Relaxed structures from a DFT study of a Ge dangling bond (backed by two Ge and one Si) near the interface of SiO2 on relaxed Si0.25Ge0.75(001)

They can include metastable forms and reference structures, such as a clean host or a free molecule. Learned potentials proposed many of the starting structures, and made any amorphous part.

A periodic cell (Ge70H3O72Si66, charge +1), relaxed in HSE06:
211
Lattice="11.2212 0 0 0 11.2212 0 0.0683 0.5976 30.4881" pbc="T T T"
O 10.616 5.623 0.133
O 11.142 0.3 0.37
O 3.568 11.091 0.448
Ge 6.663 1.164 0.489
O 5.35 9.276 0.46
Si 4.832 4.811 0.704
Si 6.7 6.386 0.728
Ge 1.384 7.159 0.721
Si 0.975 1.477 0.799
Si 10.064 10.38 0.825
Si 9.66 4.515 0.907
Si 5.894 8.374 1.717
Si 2.765 0.377 1.814
Ge 5.678 2.924 1.93
Ge 2.982 5.777 1.946
Ge 8.332 0.2 2.029
Ge 11.067 3.035 2.103
Ge 0.033 8.688 2.066
Ge 8.315 5.75 2.335
Ge 4.173 1.604 3.331
Ge 4.331 7.301 3.317
Ge 7.048 9.827 3.327
Ge 1.611 10.045 3.341
Ge 1.435 4.391 3.385
Ge 9.711 1.601 3.515
Ge 9.825 7.25 3.504
Ge 7.015 4.182 3.59
Ge 5.589 11.311 4.694
Ge 0.035 0.145 4.753
Si 2.844 2.999 4.778
Ge 5.58 5.74 4.801
Ge 0.035 5.788 4.826
Si 2.922 8.631 4.772
Si 8.454 8.633 4.862
Si 8.442 2.939 4.995
Ge 1.435 1.598 6.149
Ge 6.999 1.488 6.197
Si 4.182 4.367 6.186
Si 9.853 4.373 6.226
Ge 1.484 7.233 6.152
Ge 7.055 7.168 6.169
Si 4.238 9.985 6.173
Si 9.859 9.99 6.185
Ge 2.849 0.164 7.56
Ge 0.031 2.984 7.588
Ge 5.595 2.963 7.562
Ge 2.829 5.774 7.581
Ge 8.46 5.768 7.596
Ge 0.029 8.604 7.575
Ge 5.631 8.599 7.56
Ge 8.467 11.351 7.593
Ge 4.208 1.585 9.024
Ge 9.842 1.577 9.009
Ge 7.051 4.335 8.998
Ge 1.442 4.363 9.018
Ge 4.225 7.2 8.994
Ge 9.835 7.201 9.018
Ge 1.455 9.98 9.014
Ge 7.058 9.956 9.011
Si 2.847 2.999 10.41
Si 8.472 2.973 10.392
Ge 11.218 5.744 10.414
Ge 5.614 5.756 10.388
Si 2.858 8.591 10.401
Si 8.437 8.591 10.404
Ge 0.028 11.38 10.428
Ge 5.642 11.381 10.412
Si 9.809 9.964 11.748
Ge 1.467 1.616 11.809
Ge 7.086 1.603 11.797
Si 9.821 4.331 11.784
Si 4.215 4.371 11.775
Ge 1.454 7.161 11.766
Ge 7.032 7.185 11.779
Si 4.24 9.965 11.761
Ge 8.425 5.724 13.148
Ge 11.182 8.547 13.094
Ge 11.243 3.014 13.222
Ge 5.66 3.059 13.165
Ge 2.83 5.72 13.21
Ge 5.586 8.575 13.194
Ge 2.912 11.389 13.157
Ge 8.488 11.369 13.188
Ge 1.396 9.961 14.421
Ge 4.344 1.61 14.581
Ge 9.843 1.606 14.638
Ge 9.836 7.089 14.554
Ge 4.141 7.192 14.644
Ge 7.088 9.923 14.579
Ge 1.45 4.348 14.731
Ge 7.001 4.464 14.688
Si 8.51 8.528 15.926
Si 2.662 8.602 15.921
Ge 0.089 11.353 15.946
Si 2.889 2.877 16.04
Si 8.433 3.024 15.989
Ge 5.76 11.371 15.995
Ge 11.24 5.82 16.134
Ge 5.571 5.922 16.145
Ge 3.772 10.379 17.028
Si 2.047 0.871 17.117
Si 10.313 9.516 17.093
Si 7.217 1.556 17.337
Si 0.831 7.84 17.252
Si 4.27 4.296 17.381
Si 7.072 7.386 17.43
Ge 9.916 4.204 17.489
H 10.938 3.156 17.958
O 8.419 0.907 18.278
O 7.769 6.272 18.373
Si 5.549 2.667 18.539
O 3.307 5.077 18.498
O 6.503 8.539 18.462
H 3.977 10.021 18.497
O 9.887 9.943 18.626
O 1.86 0.828 18.773
O 1.016 7.713 18.898
O 4.362 1.614 18.961
Si 8.896 5.499 19.23
Si 9.012 11.084 19.362
Si 2.931 1.598 19.713
O 0.91 5.234 19.656
Si 2.396 4.635 19.763
O 9.955 6.602 19.788
O 2.29 3.055 19.86
O 6.224 3.171 19.919
Si 0.334 6.714 19.973
Si 6.664 9.161 19.951
O 7.714 10.381 20.028
O 9.984 0.606 20.445
O 8.159 4.819 20.508
O 5.22 9.692 20.484
Si 6.718 4.256 20.985
O 7.16 8.02 21.005
O 5.596 5.415 21.054
O 3.192 0.999 21.172
O 3.001 5.139 21.159
O 4.001 7.515 21.288
O 0.68 7.179 21.476
Si 4.242 5.978 21.712
Si 4.44 9.003 21.734
Si 10.573 11.465 21.918
O 3.146 9.836 22.196
O 10.06 9.959 22.164
O 0.959 11.45 22.173
O 6.864 3.487 22.385
Si 2.566 11.346 22.363
Si 6.948 8.008 22.611
O 5.56 8.814 22.917
O 9.915 1.244 22.994
Si 0.52 6.928 23.058
O 6.887 6.494 23.159
O 4.225 5.822 23.321
O 11.025 5.514 23.36
O 8.167 8.671 23.385
Si 9.679 9.156 23.496
O 10.78 8.025 23.727
O 3.101 0.652 23.799
O 1.94 6.999 23.808
Si 6.585 3.045 23.903
O 5.213 2.219 24.06
O 7.737 2.007 24.35
Si 9.346 1.966 24.313
O 9.858 3.471 24.291
Si 3.215 6.302 24.488
Si 10.134 5.003 24.6
Si 7.175 5.923 24.647
O 6.579 4.418 24.786
O 8.776 5.845 24.82
O 9.673 10.085 24.784
Si 4.092 1.377 24.855
O 2.804 5.014 25.357
O 3.94 7.38 25.447
O 9.86 1.252 25.676
O 3.208 2.436 25.687
O 6.535 6.977 25.713
O 4.753 11.572 25.94
O 10.963 5.121 25.979
Si 10.244 10.94 25.98
O 0.631 10.769 26.113
Si 3.228 3.87 26.398
Si 5.202 7.587 26.431
O 5.237 9.152 26.866
O 4.659 4.186 27.08
Si 4.52 10.573 27.202
O 2.916 10.406 27.381
O 9.593 10.372 27.355
Si 1.44 11.008 27.495
O 2.19 3.83 27.613
Si 10.719 5.038 27.553
O 1.342 1.355 27.82
O 5.024 6.713 27.787
O 9.236 5.575 27.945
O 10.944 3.533 28.129
Si 5.24 5.165 28.212
O 0.568 6.067 28.241
Si 1.184 2.849 28.373
O 6.8 4.753 28.369
O 5.039 11.152 28.649
Si 10.305 9.777 28.668
O 0.656 10.201 28.671
O 10.319 8.165 28.784
Si 8.079 5.435 29.061
Si 0.12 7.08 29.4
O 4.514 4.984 29.649
H 7.421 2.321 29.736
O 7.559 6.836 29.741
O 1.549 2.834 29.94
O 9.512 10.355 29.942
O 8.719 4.504 30.245
Si 5.09 11.319 30.279

A periodic cell (Ge70H3O72Si66, net moment 1 μB), relaxed in HSE06:
211
Lattice="11.2212 0 0 0 11.2212 0 0.0683 0.5976 30.4881" pbc="T T T"
O 10.563 5.563 0.102
O 11.138 0.316 0.373
Ge 6.672 1.162 0.504
Ge 1.691 7.443 0.49
O 5.367 9.281 0.467
O 3.577 11.104 0.458
Si 4.81 4.824 0.727
Si 6.692 6.377 0.744
Si 0.976 1.482 0.811
Si 10.089 10.369 0.836
Si 9.637 4.494 0.901
Si 5.886 8.365 1.725
Si 2.762 0.371 1.824
Ge 5.674 2.93 1.932
Ge 2.925 5.824 1.876
Ge 8.345 0.185 2.035
Ge 0.109 8.642 1.964
Ge 11.062 3.038 2.111
Ge 8.319 5.748 2.341
Ge 4.173 1.604 3.333
Ge 1.461 4.407 3.343
Ge 4.308 7.267 3.296
Ge 7.051 9.818 3.328
Ge 1.585 10.027 3.322
Ge 9.864 7.274 3.438
Ge 9.714 1.596 3.519
Ge 7.015 4.184 3.594
Ge 0.04 0.136 4.749
Ge 5.589 11.305 4.689
Si 2.835 3.005 4.764
Ge 5.574 5.743 4.794
Ge 0.036 5.786 4.785
Si 2.921 8.626 4.75
Si 8.477 8.615 4.836
Si 8.444 2.938 4.994
Ge 1.438 1.595 6.138
Ge 1.48 7.226 6.128
Ge 7.065 7.165 6.149
Ge 6.999 1.484 6.191
Si 4.18 4.363 6.178
Si 9.864 4.38 6.207
Si 4.234 9.975 6.161
Si 9.859 9.982 6.175
Ge 2.85 0.158 7.549
Ge 5.636 8.594 7.543
Ge 0.033 2.984 7.573
Ge 5.593 2.96 7.554
Ge 2.825 5.773 7.567
Ge 8.464 5.765 7.582
Ge 0.032 8.596 7.562
Ge 8.467 11.345 7.584
Ge 4.208 1.58 9.015
Ge 9.844 1.576 8.996
Ge 7.054 4.332 8.986
Ge 1.442 4.361 9.009
Ge 4.226 7.197 8.979
Ge 9.836 7.198 9.009
Ge 1.457 9.974 9.003
Ge 7.057 9.951 9.002
Si 2.848 2.996 10.403
Si 8.473 2.971 10.384
Ge 11.219 5.741 10.406
Ge 5.614 5.753 10.377
Si 2.86 8.586 10.394
Si 8.438 8.588 10.397
Ge 0.028 11.377 10.416
Ge 5.641 11.376 10.405
Si 9.81 9.962 11.74
Ge 1.466 1.611 11.801
Ge 7.086 1.599 11.789
Si 9.822 4.329 11.778
Si 4.216 4.369 11.767
Ge 1.455 7.157 11.759
Ge 7.031 7.181 11.771
Si 4.241 9.962 11.757
Ge 8.425 5.723 13.144
Ge 11.183 8.545 13.087
Ge 11.243 3.011 13.216
Ge 5.66 3.055 13.158
Ge 2.83 5.717 13.204
Ge 5.588 8.573 13.19
Ge 2.911 11.385 13.153
Ge 8.488 11.366 13.181
Ge 1.395 9.957 14.418
Ge 4.344 1.608 14.577
Ge 9.843 1.602 14.633
Ge 9.836 7.092 14.552
Ge 4.139 7.19 14.64
Ge 7.089 9.922 14.577
Ge 1.449 4.346 14.726
Ge 7.002 4.459 14.682
Si 8.512 8.53 15.93
Si 2.66 8.598 15.921
Ge 0.09 11.351 15.945
Si 2.888 2.874 16.037
Si 8.432 3.02 15.986
Ge 5.762 11.371 15.994
Ge 11.241 5.821 16.131
Ge 5.572 5.92 16.14
Ge 3.772 10.377 17.025
Si 2.048 0.868 17.116
Si 10.315 9.519 17.101
Si 7.218 1.556 17.341
Si 0.829 7.838 17.258
Si 4.269 4.295 17.374
Si 7.07 7.385 17.427
Ge 9.914 4.203 17.483
H 10.935 3.157 17.96
O 8.415 0.913 18.295
O 7.764 6.272 18.376
Si 5.547 2.669 18.536
O 3.308 5.077 18.494
O 6.5 8.538 18.462
H 3.974 10.02 18.496
O 9.894 9.956 18.635
O 1.862 0.823 18.775
O 1.013 7.707 18.906
O 4.364 1.609 18.958
Si 8.891 5.493 19.225
Si 9.012 11.089 19.375
Si 2.934 1.594 19.712
O 0.909 5.224 19.65
Si 2.398 4.632 19.758
O 9.952 6.592 19.787
O 2.294 3.052 19.856
O 6.206 3.179 19.922
Si 0.33 6.701 19.975
Si 6.662 9.158 19.951
O 7.715 10.374 20.034
O 9.973 0.614 20.467
O 8.153 4.814 20.504
O 5.218 9.693 20.484
Si 6.71 4.261 20.988
O 7.151 8.013 21.004
O 5.594 5.427 21.058
O 3.196 1.001 21.174
O 3.001 5.137 21.154
O 3.987 7.519 21.279
O 0.672 7.148 21.484
Si 4.235 5.984 21.712
Si 4.433 9.003 21.731
Si 10.573 11.476 21.939
O 3.142 9.841 22.194
O 10.075 9.964 22.175
O 0.962 11.467 22.175
O 6.856 3.491 22.385
Si 2.569 11.354 22.369
Si 6.942 8.007 22.612
O 5.55 8.806 22.915
O 9.924 1.251 23.024
Si 0.509 6.904 23.068
O 6.898 6.496 23.166
O 4.217 5.833 23.319
O 11.025 5.49 23.388
O 8.155 8.695 23.371
Si 9.675 9.152 23.497
O 10.754 7.999 23.715
O 3.106 0.655 23.803
O 1.93 6.998 23.811
Si 6.581 3.051 23.907
O 5.214 2.218 24.059
O 7.739 2.021 24.348
Si 9.347 1.96 24.351
O 9.883 3.457 24.369
Si 3.21 6.307 24.495
Si 10.143 5 24.649
Si 7.174 5.927 24.66
O 6.567 4.424 24.785
O 8.773 5.834 24.833
O 9.68 10.069 24.788
Si 4.094 1.382 24.866
O 2.805 5.014 25.356
O 3.936 7.388 25.444
O 9.818 1.218 25.71
O 3.211 2.447 25.686
O 6.527 6.987 25.711
O 4.758 11.579 25.948
O 10.972 5.165 26.016
Si 10.232 10.909 26.006
O 0.623 10.777 26.119
Si 3.23 3.878 26.409
Si 5.194 7.594 26.44
O 5.225 9.16 26.865
O 4.661 4.196 27.08
Si 4.513 10.582 27.216
O 9.59 10.304 27.362
O 2.909 10.431 27.375
Si 1.43 11.027 27.504
O 2.196 3.839 27.622
Si 10.735 5.084 27.602
O 1.333 1.379 27.808
O 5.013 6.716 27.787
O 9.233 5.582 27.963
O 10.952 3.561 28.148
Si 5.244 5.17 28.222
O 6.804 4.766 28.345
O 0.585 6.098 28.283
Si 1.183 2.866 28.387
Si 10.308 9.757 28.701
O 0.646 10.232 28.676
O 5.039 11.157 28.657
O 10.349 8.161 28.869
Si 8.074 5.434 29.076
Si 0.177 7.084 29.506
H 7.422 2.311 29.744
O 4.529 4.982 29.658
O 7.539 6.83 29.749
O 1.563 2.832 29.948
O 9.504 10.39 29.942
O 8.665 4.476 30.262
Si 5.095 11.322 30.294

A periodic cell (Ge70H3O72Si66, charge -1), relaxed in HSE06:
211
Lattice="11.2212 0 0 0 11.2212 0 0.0683 0.5976 30.4881" pbc="T T T"
O 10.627 5.562 0.145
Ge 1.968 7.704 0.262
O 11.124 0.32 0.386
Ge 6.687 1.172 0.511
O 5.409 9.305 0.465
O 3.599 11.132 0.457
Si 4.777 4.835 0.748
Si 0.968 1.479 0.817
Si 6.677 6.372 0.759
Si 10.101 10.343 0.848
Si 9.666 4.511 0.906
Si 5.866 8.362 1.728
Si 2.76 0.363 1.821
Ge 2.828 5.875 1.763
Ge 0.178 8.573 1.843
Ge 5.67 2.937 1.93
Ge 8.349 0.168 2.037
Ge 11.066 3.038 2.127
Ge 8.327 5.756 2.342
Ge 4.258 7.23 3.249
Ge 4.17 1.603 3.327
Ge 1.492 4.421 3.31
Ge 7.045 9.808 3.327
Ge 1.556 9.994 3.28
Ge 9.893 7.302 3.385
Ge 9.711 1.589 3.515
Ge 7.019 4.186 3.587
Ge 0.04 0.12 4.728
Ge 0.032 5.781 4.747
Si 2.913 8.617 4.719
Ge 5.582 11.299 4.681
Si 2.826 3.007 4.751
Ge 5.56 5.746 4.765
Si 8.489 8.602 4.814
Si 8.442 2.936 4.988
Ge 1.436 1.585 6.118
Ge 1.471 7.219 6.103
Ge 7.062 7.16 6.123
Si 4.223 9.962 6.142
Ge 6.994 1.481 6.18
Si 4.179 4.36 6.161
Si 9.868 4.384 6.188
Si 9.856 9.978 6.161
Ge 2.844 0.149 7.533
Ge 5.589 2.958 7.542
Ge 2.82 5.771 7.547
Ge 0.03 8.59 7.546
Ge 5.633 8.588 7.522
Ge 0.032 2.98 7.553
Ge 8.459 5.76 7.563
Ge 8.463 11.34 7.572
Ge 4.201 1.574 9
Ge 9.841 1.576 8.982
Ge 7.052 4.33 8.974
Ge 1.44 4.357 8.992
Ge 4.222 7.195 8.963
Ge 9.829 7.195 8.993
Ge 7.051 9.946 8.987
Ge 1.454 9.967 8.991
Si 2.844 2.993 10.391
Si 8.471 2.969 10.375
Ge 11.214 5.737 10.39
Ge 5.609 5.75 10.364
Si 2.858 8.582 10.383
Si 8.433 8.585 10.385
Ge 0.024 11.373 10.403
Ge 5.636 11.373 10.392
Ge 1.45 7.154 11.747
Si 4.237 9.96 11.748
Si 9.806 9.96 11.729
Ge 1.462 1.608 11.79
Ge 7.082 1.596 11.776
Si 9.819 4.329 11.769
Si 4.212 4.366 11.757
Ge 7.026 7.179 11.761
Ge 5.656 3.053 13.147
Ge 8.423 5.724 13.137
Ge 11.18 8.544 13.077
Ge 2.908 11.383 13.145
Ge 11.24 3.01 13.208
Ge 2.826 5.715 13.194
Ge 5.585 8.572 13.183
Ge 8.484 11.364 13.172
Ge 1.39 9.955 14.412
Ge 9.833 7.095 14.547
Ge 4.341 1.607 14.57
Ge 9.839 1.6 14.624
Ge 4.134 7.189 14.632
Ge 7.087 9.922 14.572
Ge 1.446 4.346 14.719
Ge 6.998 4.457 14.673
Si 8.511 8.534 15.93
Si 2.655 8.596 15.919
Ge 0.088 11.351 15.94
Si 2.884 2.874 16.031
Si 8.427 3.016 15.979
Ge 5.761 11.371 15.992
Ge 11.238 5.824 16.126
Ge 5.569 5.92 16.131
Ge 3.769 10.376 17.02
Si 2.046 0.868 17.113
Si 10.313 9.525 17.108
Si 7.217 1.557 17.342
Si 0.825 7.838 17.261
Si 4.266 4.296 17.366
Si 7.065 7.388 17.421
Ge 9.907 4.205 17.474
H 10.925 3.16 17.96
O 8.408 0.922 18.311
O 7.757 6.278 18.375
Si 5.543 2.673 18.529
O 3.305 5.076 18.49
O 6.495 8.542 18.457
H 3.967 10.019 18.492
O 9.901 9.973 18.643
O 1.861 0.824 18.773
O 1.009 7.702 18.912
O 4.364 1.608 18.953
Si 8.884 5.492 19.218
Si 9.011 11.097 19.388
O 0.904 5.216 19.643
Si 2.935 1.593 19.709
Si 2.396 4.631 19.753
O 9.947 6.588 19.783
O 2.297 3.051 19.856
O 6.193 3.187 19.919
Si 6.658 9.156 19.948
Si 0.325 6.692 19.976
O 7.717 10.368 20.039
O 9.96 0.627 20.489
O 8.145 4.815 20.498
O 5.216 9.696 20.483
Si 6.7 4.267 20.985
O 7.14 8.005 20.995
O 2.996 5.141 21.148
O 5.587 5.436 21.054
O 3.202 1.002 21.171
O 3.978 7.525 21.275
O 0.665 7.125 21.488
Si 4.227 5.991 21.71
Si 4.429 9.007 21.73
Si 10.574 11.493 21.959
O 3.141 9.848 22.195
O 10.086 9.977 22.187
O 0.967 11.484 22.174
O 6.847 3.499 22.381
Si 2.573 11.363 22.372
Si 6.939 8.002 22.605
O 5.548 8.803 22.909
O 9.942 1.269 23.054
Si 0.5 6.885 23.075
O 6.903 6.495 23.164
O 4.212 5.839 23.314
O 8.156 8.699 23.346
O 11.013 5.475 23.402
Si 9.675 9.15 23.497
O 10.747 7.99 23.706
O 3.112 0.664 23.803
O 1.923 6.983 23.813
Si 6.579 3.061 23.906
O 5.222 2.212 24.053
O 7.752 2.051 24.344
Si 9.358 1.964 24.393
O 9.928 3.448 24.464
Si 3.208 6.302 24.502
Si 10.154 5.008 24.695
Si 7.169 5.931 24.666
O 6.548 4.434 24.781
O 8.764 5.818 24.839
O 9.666 10.054 24.792
Si 4.103 1.383 24.873
O 2.82 5.006 25.359
O 3.933 7.39 25.441
O 9.774 1.183 25.743
O 3.227 2.451 25.692
O 6.521 7.002 25.702
O 4.771 11.576 25.943
O 10.988 5.248 26.042
Si 10.211 10.877 26.029
O 0.605 10.778 26.115
Si 3.247 3.879 26.426
Si 5.186 7.597 26.447
O 5.205 9.163 26.867
O 4.683 4.194 27.085
Si 4.504 10.592 27.224
O 9.578 10.238 27.366
O 2.896 10.473 27.358
Si 1.41 11.053 27.5
O 2.215 3.845 27.635
Si 10.759 5.156 27.639
O 1.303 1.411 27.773
O 5.016 6.71 27.783
O 9.244 5.634 27.967
O 10.958 3.61 28.137
Si 5.266 5.169 28.233
O 6.832 4.783 28.332
O 0.617 6.133 28.332
Si 1.172 2.889 28.388
Si 10.306 9.739 28.729
O 0.626 10.273 28.672
O 5.041 11.167 28.654
O 10.384 8.158 28.944
Si 8.091 5.463 29.082
Si 0.286 7.128 29.603
O 4.558 4.971 29.664
H 7.449 2.33 29.76
O 7.522 6.841 29.759
O 1.547 2.824 29.946
O 9.489 10.416 29.939
O 8.695 4.502 30.255
Si 5.11 11.336 30.296
